Relaxed structures from a DFT study of an O vacancy near the interface of amorphous HfO2 on amorphous SiO2 (model 2)

They can include metastable forms and reference structures, such as a clean host or a free molecule. Learned potentials proposed many of the starting structures, and made any amorphous part.

A reaction's end (HHf40O149Si35, net moment 1 μB), relaxed in r2SCAN under constraints:
225
Lattice="11 0 0 0 11 0 0 0 24.807" pbc="T T T"
O 3.123 1.66 0.021
Hf 7.729 1.764 0.328
O 4.972 9.367 0.448
O 7.258 8.008 0.511
O 2.438 9.885 0.471
Hf 1.404 0.72 0.687
O 0.752 7.672 0.71
O 8.723 3.329 1.06
Hf 6.642 4.495 1.112
O 5.323 6.153 1.168
Hf 8.617 9.261 1.32
O 4.536 3.831 1.457
Hf 10.535 4.197 1.515
Hf 4.519 1.852 1.635
O 0.295 2.209 1.645
O 8.238 0.223 1.732
Hf 3.369 5.536 1.662
Hf 5.411 8.023 1.849
O 6.525 2.281 2.01
O 3.379 7.744 1.975
O 1.554 4.49 2.186
Hf 1.555 8.694 2.174
O 0.654 10.655 2.245
O 9.908 8.516 2.524
O 2.747 1.244 2.6
O 7.397 5.293 2.671
O 6.844 9.223 2.845
O 5.116 0.314 2.911
O 10.244 5.488 3.03
Hf 7.073 0.373 3.374
Hf 0.68 1.392 3.546
O 1.165 7.243 3.596
O 3.264 5.648 3.704
O 5.42 7.213 3.925
Hf 1.262 5.165 4.058
Hf 10.13 7.304 4.064
O 2.295 9.646 4.162
Hf 3.618 0.202 4.326
O 0.018 3.206 4.372
Hf 7.2 5.544 4.563
O 7.574 1.791 4.694
O 10.214 0.77 4.783
O 8.257 7.317 4.835
O 7.904 10.153 4.923
O 5.523 4.447 4.996
Hf 6.478 8.614 5.02
O 1.988 1.346 5.064
O 4.468 1.908 5.071
O 4.992 10.008 5.247
O 10.737 8.895 5.282
O 8.14 4.087 5.399
Hf 4.27 6.027 5.433
O 10.998 5.992 5.535
Hf 9.456 2.606 5.664
O 2.41 4.548 5.702
Hf 6.195 2.696 5.957
Hf 1.675 8.969 5.972
O 6.283 6.676 6.147
Hf 9.492 10.369 6.133
Hf 2.927 2.746 6.249
O 3.082 7.516 6.214
O 2.834 10.434 6.833
O 6.061 0.924 7.03
O 6.361 8.933 7.044
O 8.936 1.088 7.111
O 4.574 3.188 7.248
O 10.028 3.816 7.227
Hf 0.134 5.546 7.444
O 8.933 8.965 7.549
O 0.352 10.115 7.484
Hf 4.883 10.27 7.516
O 4.418 5.735 7.638
O 7.192 3.271 7.739
O 1.898 2.208 7.839
Hf 7.513 7.374 7.752
O 1.04 7.557 7.756
O 9.47 6.523 8.085
O 1.88 5.061 8.334
Hf 3.002 6.883 8.362
Hf 1.734 0.205 8.643
Hf 7.33 1.243 8.684
Hf 5.369 4.219 8.793
O 7.081 5.561 8.787
Hf 10.502 8.554 8.754
O 3.959 8.684 8.787
Hf 8.762 4.276 8.943
O 3.678 0.578 9.014
O 6.11 10.6 9.099
O 10.751 4.56 9.516
O 7.175 8.088 9.521
O 0.428 1.508 9.646
Hf 1.562 3.355 9.603
O 5.896 2.372 9.677
O 8.804 2.433 9.679
O 3.62 3.612 9.91
O 1.734 9.646 10.066
O 10.247 9.982 10.199
O 8.062 0.14 10.36
O 2.96 6.831 10.417
O 10.81 7.417 10.437
O 5.237 5.432 10.462
Hf 4.439 1.47 10.717
Hf 9.85 0.981 10.818
O 8.692 5.397 10.8
Hf 3.528 8.787 10.85
Hf 6.578 9.638 10.789
Hf 6.889 6.503 10.951
O 4.605 10.447 11.201
O 2.43 1.984 11.271
O 1.544 4.606 11.252
O 5.357 8.038 11.304
Hf 10.67 5.464 11.403
Hf 3.526 5.107 11.583
Hf 0.289 9.02 11.747
O 7.974 8.105 11.826
O 10.045 3.342 11.923
O 5.947 1.333 12.119
O 0.455 0.422 12.188
Si 1.724 1.354 12.618
O 8.639 1.353 12.699
O 4.787 3.934 12.69
O 2.173 9.094 12.675
O 6.524 5.918 12.82
O 0.385 7.086 12.781
O 7.236 10.165 12.873
Si 7.096 0.804 13.043
O 9.832 9.443 13.043
Si 8.984 2.949 13.065
O 7.518 3.571 13.083
H 2.942 0.739 13.172
Si 8.333 8.909 13.159
O 2.808 6.013 13.26
Si 6.157 4.464 13.379
O 0.377 4.909 13.707
O 1.282 2.433 13.756
Si 1.342 6.258 13.838
Si 2.309 9.587 14.27
O 9.764 3.02 14.489
Si 0.321 3.484 14.51
O 7.986 8.168 14.536
O 6.853 1.068 14.602
O 3.638 8.805 14.759
O 6.038 4.433 15.001
O 1.03 9.251 15.237
O 1.337 6.744 15.393
O 8.286 5.726 15.613
O 5.881 9.835 15.686
Si 6.042 0.424 15.829
Si 8.474 7.336 15.835
O 4.545 1.054 15.963
O 0.801 3.83 16.003
Si 4.615 8.879 16.031
O 10.004 7.71 16.073
Si 7.121 4.712 16.16
Si 0.578 7.975 16.153
O 5.14 7.4 16.341
O 7.687 3.32 16.758
O 2.616 2.384 17.074
O 7.598 7.738 17.145
O 6.87 0.827 17.158
Si 4.072 1.789 17.341
O 3.819 9.438 17.318
Si 1.365 3.326 17.422
O 6.405 5.42 17.431
Si 6.186 7.003 17.512
Si 6.828 2.352 17.729
O 5.26 2.821 17.737
O 0.903 8.191 17.727
O 0.132 2.585 18.189
O 1.92 4.475 18.44
O 3.966 0.744 18.567
Si 3.609 10.19 18.733
O 5.591 7.406 18.924
Si 0.824 9.034 19.129
O 7.432 2.32 19.2
O 2.085 10.023 19.175
O 10.546 10.027 19.259
O 9.582 4.306 19.54
Si 10.57 3.006 19.656
O 4.549 9.595 19.889
Si 2.054 4.375 20.07
O 8.154 10.883 20.128
Si 5.216 8.19 20.27
Si 8.139 1.474 20.367
O 9.724 1.854 20.383
O 0.82 8.089 20.442
O 3.501 3.831 20.538
O 7.837 6.188 20.525
O 9.04 8.44 20.503
Si 9.464 9.981 20.465
O 0.876 3.358 20.557
Si 9.056 5.157 20.82
O 1.835 5.797 20.754
O 6.546 8.484 21.113
O 4.259 7.26 21.167
O 10.288 6.045 21.307
Si 7.902 7.636 21.27
Si 0.713 6.773 21.375
O 5.944 4.103 21.616
O 7.349 1.878 21.713
Si 4.365 3.927 21.904
O 10.029 10.377 21.924
O 8.553 4.166 21.996
Si 7.19 3.37 22.349
O 4.215 2.451 22.622
Si 4.298 6.852 22.738
O 3.914 5.249 22.752
O 0.948 7.04 22.94
O 8.236 7.504 22.851
O 3.888 10.724 23.218
O 5.782 6.954 23.338
O 3.473 8.056 23.492
Si 9.971 10.818 23.477
Si 4.239 1.24 23.68
O 8.833 0.928 23.775
O 0.395 0.468 23.873
O 6.889 3.217 23.934
Si 7.239 6.989 24.02
Si 3.693 9.46 24.291
Si 0.974 6.464 24.469
O 9.61 9.601 24.495
O 7.647 5.579 24.606
O 5.53 1.188 24.7
O 10.876 5.283 24.746
O 2.427 5.83 24.79

A reaction's end (HHf40O149Si35, net moment 1 μB), relaxed in r2SCAN:
225
Lattice="11 0 0 0 11 0 0 0 24.807" pbc="T T T"
O 3.123 1.67 0.01
Hf 7.719 1.772 0.318
O 4.969 9.383 0.444
O 7.254 8.024 0.502
O 2.434 9.893 0.456
Hf 1.407 0.73 0.681
O 0.739 7.685 0.7
O 8.718 3.335 1.046
Hf 6.636 4.503 1.102
O 5.319 6.162 1.15
Hf 8.612 9.277 1.304
O 4.527 3.841 1.437
Hf 10.529 4.207 1.476
Hf 4.515 1.863 1.625
O 0.286 2.214 1.634
Hf 3.36 5.547 1.631
O 8.227 0.233 1.728
Hf 5.405 8.028 1.837
O 6.517 2.294 2
O 3.373 7.752 1.956
O 1.548 4.494 2.152
Hf 1.55 8.698 2.16
O 0.65 10.657 2.235
O 9.89 8.526 2.513
O 2.743 1.248 2.586
O 7.377 5.275 2.682
O 6.832 9.225 2.841
O 5.112 0.32 2.9
O 10.235 5.489 2.995
Hf 7.065 0.37 3.372
Hf 0.657 1.389 3.534
O 1.147 7.242 3.573
O 3.253 5.659 3.673
O 5.408 7.207 3.911
Hf 1.252 5.166 4.02
Hf 10.11 7.306 4.04
O 2.289 9.635 4.159
Hf 3.609 0.194 4.307
O 0.009 3.201 4.366
Hf 7.177 5.53 4.571
O 7.542 1.79 4.698
O 10.192 0.763 4.771
O 8.24 7.302 4.831
O 7.892 10.147 4.917
O 1.972 1.32 5.043
O 5.496 4.433 5.008
Hf 6.463 8.607 5.004
O 4.448 1.901 5.066
O 4.979 10.003 5.237
O 10.725 8.889 5.269
O 8.117 4.078 5.425
Hf 4.241 6.014 5.42
O 10.972 5.981 5.495
Hf 9.442 2.594 5.661
O 2.411 4.54 5.655
Hf 6.167 2.683 5.963
Hf 1.66 8.974 5.969
O 6.246 6.67 6.14
Hf 9.476 10.361 6.136
Hf 2.896 2.733 6.22
O 3.053 7.504 6.207
O 2.828 10.426 6.846
O 6.033 0.918 7.042
O 6.358 8.933 7.029
O 8.913 1.083 7.1
O 10.038 3.79 7.22
O 4.519 3.144 7.271
Hf 0.085 5.559 7.394
O 8.94 8.931 7.545
O 0.336 10.13 7.47
Hf 4.878 10.253 7.514
O 4.381 5.697 7.645
Hf 7.483 7.357 7.742
O 0.999 7.539 7.748
O 1.834 2.173 7.785
O 7.135 3.274 7.755
O 9.382 6.434 8.034
O 1.853 5.028 8.252
Hf 2.981 6.867 8.346
Hf 1.728 0.207 8.653
Hf 7.286 1.251 8.711
Hf 5.334 4.147 8.819
O 7.001 5.545 8.798
O 3.946 8.65 8.768
Hf 10.507 8.592 8.774
Hf 8.724 4.314 8.922
O 3.634 0.533 9.085
O 6.103 10.57 9.095
Hf 1.499 3.416 9.495
O 10.722 4.618 9.496
O 7.169 8.064 9.51
O 8.827 2.442 9.632
O 5.873 2.352 9.725
O 0.554 1.551 9.779
O 3.497 3.423 10.03
O 1.68 9.567 10.023
O 10.223 10.023 10.19
O 8.025 0.161 10.379
O 2.927 6.775 10.401
O 10.739 7.438 10.434
O 5.172 5.324 10.489
Hf 9.816 1.013 10.811
Hf 4.411 1.379 10.832
O 8.657 5.392 10.773
Hf 3.511 8.743 10.823
Hf 6.581 9.601 10.788
Hf 6.824 6.467 10.931
O 4.646 10.358 11.223
O 1.489 4.508 11.256
O 5.329 7.97 11.251
Hf 10.637 5.455 11.397
Hf 3.474 5.022 11.623
O 7.924 8.074 11.815
Hf 0.274 9.037 11.758
O 2.712 1.516 11.918
O 9.99 3.395 11.941
O 0.272 0.384 12.19
O 5.938 1.306 12.174
O 2.215 9.167 12.641
O 8.635 1.373 12.695
O 0.408 7.075 12.733
O 4.749 3.96 12.797
O 6.516 5.922 12.812
O 7.247 10.147 12.865
Si 1.546 1.077 12.954
Si 7.114 0.781 13.062
Si 8.938 2.979 13.078
O 7.459 3.56 13.077
O 9.81 9.341 13.068
Si 8.296 8.856 13.159
O 2.79 5.997 13.254
Si 6.143 4.493 13.425
O 0.383 4.91 13.746
Si 1.332 6.273 13.833
O 1.152 2.352 13.903
Si 2.499 9.653 14.215
H 3.178 10.937 14.44
O 9.682 3.095 14.516
O 7.906 8.124 14.527
O 6.918 1.043 14.626
Si 0.255 3.506 14.578
O 3.647 8.611 14.742
O 6.12 4.521 15.05
O 1.179 9.422 15.18
O 1.315 6.857 15.347
O 8.414 5.766 15.676
O 5.829 9.861 15.655
Si 6.045 0.44 15.833
Si 8.533 7.397 15.833
O 4.585 1.151 15.938
O 10.034 7.937 15.938
Si 4.62 8.828 16.003
O 0.731 3.876 16.068
Si 0.622 8.152 16.06
Si 7.225 4.753 16.199
O 5.234 7.398 16.369
O 7.728 3.324 16.77
O 2.642 2.467 17.06
O 6.862 0.835 17.174
O 7.689 7.793 17.167
Si 4.091 1.848 17.326
O 3.809 9.418 17.278
Si 1.363 3.357 17.452
O 6.538 5.458 17.486
Si 6.287 7.039 17.542
Si 6.847 2.367 17.736
O 0.899 8.307 17.653
O 5.285 2.858 17.763
O 0.17 2.57 18.237
O 3.963 0.754 18.505
O 1.901 4.511 18.471
Si 3.625 10.197 18.686
O 5.671 7.439 18.943
Si 0.835 9.076 19.094
O 7.457 2.332 19.204
O 2.113 10.039 19.175
O 10.562 10.07 19.261
O 9.591 4.309 19.547
Si 10.584 3.014 19.688
O 4.588 9.627 19.841
Si 2.055 4.401 20.096
O 8.164 10.898 20.137
Si 5.252 8.234 20.267
Si 8.149 1.488 20.378
O 9.735 1.867 20.418
O 0.822 8.087 20.377
O 3.505 3.845 20.537
O 7.847 6.211 20.528
O 9.057 8.458 20.497
Si 9.479 10.001 20.463
O 0.879 3.388 20.598
Si 9.062 5.174 20.818
O 1.858 5.821 20.79
O 6.568 8.525 21.136
O 4.281 7.304 21.152
O 10.299 6.061 21.294
Si 7.918 7.661 21.273
Si 0.716 6.806 21.358
O 5.952 4.12 21.606
O 7.351 1.894 21.719
Si 4.375 3.945 21.897
O 10.043 10.385 21.925
O 8.557 4.188 21.999
Si 7.194 3.39 22.347
O 4.223 2.471 22.618
O 3.928 5.274 22.737
Si 4.315 6.876 22.718
O 0.931 7.099 22.924
O 8.257 7.516 22.853
O 3.891 10.738 23.207
O 5.799 6.965 23.324
O 3.485 8.07 23.481
Si 9.977 10.833 23.473
Si 4.24 1.254 23.669
O 8.829 0.934 23.772
O 0.396 0.493 23.867
O 6.884 3.237 23.931
Si 7.251 7 24.014
Si 3.695 9.474 24.281
Si 0.963 6.49 24.442
O 9.622 9.615 24.492
O 7.658 5.596 24.615
O 5.53 1.198 24.69
O 10.87 5.301 24.71
O 2.415 5.853 24.762

A reaction's end (HHf40O149Si35, net moment 1 μB), relaxed in r2SCAN:
225
Lattice="11 0 0 0 11 0 0 0 24.807" pbc="T T T"
O 3.123 1.666 0.008
Hf 7.723 1.76 0.326
O 4.965 9.367 0.421
O 2.435 9.885 0.448
O 7.255 8.031 0.471
Hf 1.406 0.718 0.667
O 0.734 7.682 0.702
O 8.723 3.332 1.035
Hf 6.64 4.512 1.072
O 5.321 6.161 1.128
Hf 8.617 9.261 1.303
O 4.541 3.836 1.421
Hf 10.538 4.196 1.465
Hf 4.519 1.856 1.622
O 0.29 2.202 1.623
Hf 3.364 5.54 1.615
O 8.235 0.219 1.728
Hf 5.406 8.024 1.821
O 3.377 7.744 1.95
O 6.523 2.268 2.007
O 1.558 4.481 2.138
Hf 1.555 8.689 2.159
O 0.658 10.647 2.228
O 9.893 8.511 2.515
O 2.748 1.242 2.583
O 7.387 5.269 2.66
O 6.837 9.208 2.828
O 5.11 0.296 2.883
O 10.246 5.471 2.988
Hf 7.063 0.353 3.365
Hf 0.672 1.378 3.525
O 1.158 7.225 3.567
O 3.265 5.642 3.658
O 5.418 7.188 3.9
Hf 1.265 5.148 4.011
Hf 10.12 7.286 4.036
O 2.298 9.621 4.154
Hf 3.62 0.177 4.301
O 0.022 3.185 4.359
Hf 7.186 5.508 4.554
O 7.552 1.765 4.696
O 10.205 0.746 4.759
O 8.249 7.279 4.817
O 7.902 10.125 4.905
O 1.985 1.303 5.04
O 5.507 4.409 5.001
Hf 6.474 8.585 4.996
O 4.465 1.877 5.065
O 4.996 9.991 5.228
O 10.737 8.868 5.264
O 8.123 4.055 5.412
Hf 4.255 5.993 5.408
O 10.986 5.956 5.488
O 2.43 4.518 5.641
Hf 9.452 2.574 5.65
Hf 6.184 2.659 5.964
Hf 1.673 8.953 5.963
O 6.26 6.649 6.129
Hf 9.486 10.346 6.121
Hf 2.91 2.713 6.216
O 3.072 7.487 6.197
O 2.845 10.402 6.848
O 6.054 0.896 7.049
O 6.362 8.909 7.023
O 8.931 1.065 7.091
O 10.038 3.774 7.208
O 4.534 3.12 7.27
Hf 0.098 5.535 7.388
O 8.94 8.919 7.53
O 0.347 10.103 7.458
Hf 4.895 10.234 7.515
O 4.398 5.674 7.634
Hf 7.492 7.335 7.737
O 1.016 7.515 7.727
O 1.84 2.15 7.775
O 7.158 3.245 7.758
O 9.406 6.437 8.03
O 1.87 5.005 8.241
Hf 3.003 6.85 8.333
Hf 1.748 0.174 8.651
Hf 7.31 1.225 8.726
Hf 10.514 8.557 8.737
Hf 5.352 4.121 8.816
O 7.02 5.519 8.789
O 3.966 8.628 8.769
Hf 8.739 4.269 8.919
O 3.642 0.523 9.1
O 6.115 10.553 9.102
Hf 1.522 3.389 9.482
O 10.738 4.582 9.473
O 7.171 8.047 9.504
O 8.865 2.402 9.646
O 5.894 2.333 9.73
O 0.594 1.518 9.796
O 3.509 3.388 10.035
O 1.696 9.529 10.001
O 10.246 9.987 10.173
O 8.056 0.128 10.387
O 2.936 6.75 10.386
O 10.758 7.392 10.399
O 5.178 5.313 10.472
Hf 9.874 0.955 10.832
O 8.667 5.36 10.761
Hf 3.511 8.714 10.828
Hf 6.581 9.588 10.795
Hf 4.418 1.367 10.854
Hf 6.834 6.45 10.917
O 1.511 4.49 11.243
O 4.641 10.335 11.23
O 5.337 7.949 11.252
Hf 10.646 5.407 11.374
Hf 3.481 5.018 11.616
Hf 0.263 8.951 11.717
O 7.926 8.066 11.807
O 10.049 3.379 11.94
O 2.779 1.473 12.026
O 0.358 0.326 12.225
O 5.974 1.278 12.157
O 2.152 9.03 12.619
O 8.686 1.347 12.69
O 4.768 3.917 12.748
O 0.345 6.965 12.739
O 6.525 5.889 12.799
O 7.266 10.147 12.88
O 7.503 3.535 12.979
O 9.83 9.314 13.047
Si 7.151 0.782 13.059
Si 1.643 0.949 13.059
Si 8.982 2.958 13.06
Si 8.31 8.853 13.145
O 2.81 6.038 13.235
Si 6.174 4.434 13.361
O 0.524 4.797 13.803
Si 1.341 6.232 13.837
O 1.165 2.181 14.037
Si 2.235 9.887 14.073
O 9.702 3.076 14.506
O 7.909 8.149 14.515
O 6.957 1.122 14.613
Si 0.296 3.409 14.627
O 3.669 9.414 14.67
O 6.164 4.382 14.982
O 1.077 9.431 15.158
O 1.295 6.885 15.328
H 3.518 4.901 15.71
O 8.349 5.811 15.683
Si 8.472 7.434 15.849
O 5.948 9.993 15.794
Si 6.135 0.581 15.88
O 4.643 1.228 16.014
O 9.984 7.925 16.032
Si 4.571 9.157 15.976
O 0.677 3.787 16.142
Si 0.579 8.16 16.064
Si 7.15 4.813 16.175
O 5.023 7.627 16.197
O 7.738 3.512 16.927
O 2.665 2.481 17.113
O 7.519 7.844 17.102
O 6.97 1 17.194
O 6.246 5.576 17.274
O 3.766 9.611 17.297
Si 4.128 1.91 17.407
Si 6.055 7.159 17.369
Si 1.354 3.316 17.517
O 0.919 8.352 17.644
Si 6.878 2.492 17.834
O 5.304 2.934 17.854
O 0.21 2.489 18.334
O 1.858 4.503 18.515
O 3.993 0.847 18.618
Si 3.588 10.299 18.748
O 5.455 7.503 18.799
Si 0.822 9.114 19.09
O 2.064 10.127 19.195
O 7.477 2.397 19.303
O 10.528 10.082 19.252
O 9.633 4.273 19.579
Si 10.613 2.975 19.765
O 4.514 9.653 19.892
Si 2.046 4.407 20.135
Si 5.172 8.223 20.201
O 8.142 10.914 20.159
Si 8.154 1.496 20.444
O 0.822 8.108 20.365
O 9.028 8.45 20.441
O 9.744 1.85 20.509
O 3.511 3.865 20.544
O 7.846 6.173 20.475
Si 9.45 9.992 20.456
O 0.897 3.38 20.676
Si 9.07 5.162 20.816
O 1.843 5.833 20.813
O 6.534 8.469 21.005
O 4.25 7.275 21.119
Si 7.89 7.634 21.199
O 10.282 6.088 21.285
Si 0.701 6.831 21.356
O 5.956 4.126 21.622
O 7.345 1.89 21.782
Si 4.377 3.95 21.906
O 10.018 10.342 21.927
O 8.556 4.194 22.013
Si 7.194 3.401 22.373
O 4.222 2.474 22.619
O 3.928 5.276 22.746
Si 4.297 6.881 22.694
O 8.216 7.529 22.788
O 0.907 7.121 22.925
O 3.886 10.741 23.198
O 5.778 7 23.298
O 3.463 8.078 23.448
Si 9.975 10.805 23.472
Si 4.24 1.254 23.666
O 8.834 0.908 23.787
O 0.398 0.468 23.851
O 6.878 3.246 23.956
Si 7.236 7.02 23.973
Si 3.688 9.471 24.262
Si 0.955 6.495 24.436
O 9.633 9.588 24.494
O 7.641 5.612 24.571
O 5.531 1.193 24.685
O 10.867 5.301 24.703
O 2.409 5.86 24.753

A reaction's end (HHf40O149Si35, net moment 1 μB), relaxed in r2SCAN:
225
Lattice="11 0 0 0 11 0 0 0 24.807" pbc="T T T"
O 3.123 1.667 0.009
Hf 7.724 1.761 0.327
O 4.966 9.367 0.422
O 7.257 8.031 0.474
O 2.436 9.886 0.45
Hf 1.407 0.719 0.669
O 0.735 7.683 0.706
O 8.724 3.332 1.036
Hf 6.64 4.511 1.074
O 5.322 6.161 1.13
Hf 8.618 9.262 1.305
O 4.54 3.837 1.422
Hf 10.538 4.197 1.468
Hf 4.52 1.857 1.623
O 0.291 2.203 1.625
Hf 3.364 5.541 1.617
O 8.235 0.22 1.73
Hf 5.407 8.025 1.823
O 6.523 2.272 2.006
O 3.378 7.745 1.951
O 1.558 4.482 2.14
Hf 1.557 8.691 2.162
O 0.659 10.648 2.23
O 9.893 8.512 2.518
O 2.749 1.243 2.584
O 7.386 5.269 2.662
O 6.837 9.209 2.83
O 5.112 0.298 2.885
O 10.247 5.472 2.991
Hf 7.065 0.353 3.367
Hf 0.673 1.379 3.527
O 1.159 7.226 3.569
O 3.266 5.643 3.66
O 5.418 7.189 3.902
Hf 1.266 5.149 4.013
Hf 10.121 7.288 4.039
O 2.3 9.622 4.156
Hf 3.622 0.178 4.302
O 0.023 3.187 4.361
Hf 7.187 5.51 4.555
O 7.552 1.766 4.697
O 10.206 0.747 4.761
O 8.249 7.28 4.819
O 7.903 10.126 4.908
O 1.986 1.303 5.042
O 5.508 4.41 5.004
Hf 6.474 8.586 4.999
O 4.465 1.879 5.067
O 4.997 9.992 5.229
O 10.738 8.869 5.266
O 8.124 4.056 5.414
Hf 4.255 5.994 5.409
O 10.987 5.957 5.49
O 2.431 4.519 5.642
Hf 9.453 2.575 5.652
Hf 6.184 2.66 5.966
Hf 1.674 8.954 5.965
O 6.261 6.65 6.131
Hf 9.487 10.347 6.123
Hf 2.91 2.714 6.218
O 3.072 7.487 6.199
O 2.846 10.402 6.851
O 6.362 8.91 7.026
O 6.055 0.897 7.051
O 8.932 1.066 7.093
O 10.039 3.775 7.211
O 4.535 3.121 7.272
Hf 0.098 5.537 7.391
O 8.94 8.92 7.532
O 0.347 10.104 7.46
Hf 4.896 10.236 7.518
O 4.398 5.676 7.636
Hf 7.492 7.337 7.741
O 1.017 7.516 7.73
O 1.84 2.15 7.776
O 7.159 3.246 7.76
O 9.406 6.438 8.032
O 1.87 5.006 8.242
Hf 3.003 6.85 8.335
Hf 1.748 0.175 8.653
Hf 7.311 1.227 8.729
Hf 10.514 8.558 8.739
Hf 5.353 4.122 8.818
O 7.02 5.521 8.792
O 3.967 8.628 8.771
Hf 8.739 4.27 8.922
O 3.642 0.524 9.103
O 6.116 10.554 9.105
Hf 1.522 3.39 9.483
O 10.738 4.584 9.477
O 7.172 8.049 9.507
O 8.866 2.404 9.649
O 5.894 2.335 9.73
O 0.595 1.519 9.799
O 3.509 3.388 10.037
O 1.697 9.53 10.003
O 10.247 9.988 10.175
O 8.058 0.129 10.389
O 2.935 6.751 10.389
O 10.757 7.393 10.402
O 5.177 5.315 10.473
Hf 9.875 0.956 10.835
O 8.667 5.361 10.764
Hf 3.512 8.715 10.83
Hf 6.581 9.591 10.799
Hf 4.418 1.369 10.857
Hf 6.833 6.451 10.921
O 1.511 4.49 11.245
O 4.641 10.337 11.233
O 5.338 7.95 11.255
Hf 10.646 5.407 11.377
Hf 3.482 5.017 11.617
Hf 0.266 8.951 11.718
O 7.924 8.068 11.812
O 10.048 3.381 11.945
O 2.78 1.472 12.031
O 0.358 0.327 12.228
O 5.979 1.278 12.153
O 2.155 9.03 12.62
O 8.687 1.349 12.694
O 4.769 3.91 12.743
O 0.351 6.966 12.74
O 6.52 5.888 12.8
O 7.268 10.15 12.885
O 7.503 3.537 12.99
O 9.832 9.312 13.047
Si 7.152 0.785 13.061
Si 1.643 0.949 13.063
Si 8.982 2.96 13.066
Si 8.311 8.855 13.149
O 2.814 6.027 13.243
Si 6.17 4.432 13.365
O 0.522 4.797 13.802
Si 1.344 6.23 13.838
O 1.165 2.181 14.042
Si 2.236 9.885 14.075
O 9.704 3.075 14.512
O 7.91 8.15 14.519
O 6.947 1.132 14.611
Si 0.297 3.411 14.63
O 3.67 9.414 14.673
O 6.149 4.385 14.985
O 1.079 9.424 15.159
O 1.302 6.879 15.332
H 9.536 10.966 15.521
O 8.341 5.809 15.679
Si 8.472 7.43 15.85
O 5.951 9.994 15.793
Si 6.135 0.581 15.882
O 4.643 1.226 16.021
O 9.988 7.91 16.031
Si 4.575 9.157 15.978
O 0.686 3.795 16.142
Si 0.582 8.152 16.065
Si 7.142 4.812 16.174
O 5.027 7.628 16.199
O 7.736 3.511 16.922
O 2.677 2.504 17.11
O 7.523 7.841 17.105
O 6.973 0.999 17.194
O 6.246 5.576 17.28
O 3.772 9.613 17.3
Si 4.13 1.913 17.412
Si 6.057 7.159 17.372
Si 1.358 3.325 17.518
O 0.919 8.348 17.645
Si 6.883 2.491 17.834
O 5.31 2.932 17.86
O 0.216 2.492 18.333
O 1.856 4.512 18.519
O 3.983 0.851 18.621
O 5.456 7.506 18.802
Si 3.589 10.3 18.75
Si 0.823 9.111 19.091
O 2.065 10.124 19.195
O 7.487 2.397 19.3
O 10.529 10.079 19.252
O 9.636 4.273 19.579
Si 10.617 2.976 19.765
O 4.516 9.656 19.894
Si 2.047 4.41 20.139
Si 5.173 8.227 20.203
O 8.145 10.914 20.159
Si 8.159 1.496 20.444
O 0.823 8.107 20.367
O 9.03 8.449 20.443
O 9.75 1.849 20.509
O 3.513 3.868 20.544
O 7.848 6.173 20.476
Si 9.453 9.992 20.457
O 0.901 3.38 20.677
Si 9.072 5.161 20.817
O 1.846 5.834 20.821
O 6.536 8.47 21.006
O 4.252 7.278 21.121
Si 7.891 7.634 21.201
O 10.284 6.088 21.286
Si 0.701 6.832 21.36
O 5.958 4.126 21.623
O 7.348 1.89 21.78
Si 4.379 3.952 21.907
O 10.02 10.341 21.928
O 8.559 4.194 22.013
Si 7.196 3.401 22.373
O 4.223 2.475 22.62
O 3.931 5.277 22.748
Si 4.298 6.883 22.696
O 8.218 7.528 22.79
O 0.904 7.124 22.929
O 3.887 10.742 23.199
O 5.778 7.003 23.3
O 3.463 8.079 23.449
Si 9.976 10.805 23.473
Si 4.241 1.254 23.667
O 8.834 0.908 23.787
O 0.399 0.469 23.853
O 6.88 3.245 23.956
Si 7.237 7.02 23.975
Si 3.689 9.472 24.264
Si 0.954 6.497 24.439
O 9.634 9.589 24.496
O 7.641 5.611 24.572
O 5.532 1.193 24.687
O 10.867 5.302 24.706
O 2.409 5.861 24.754
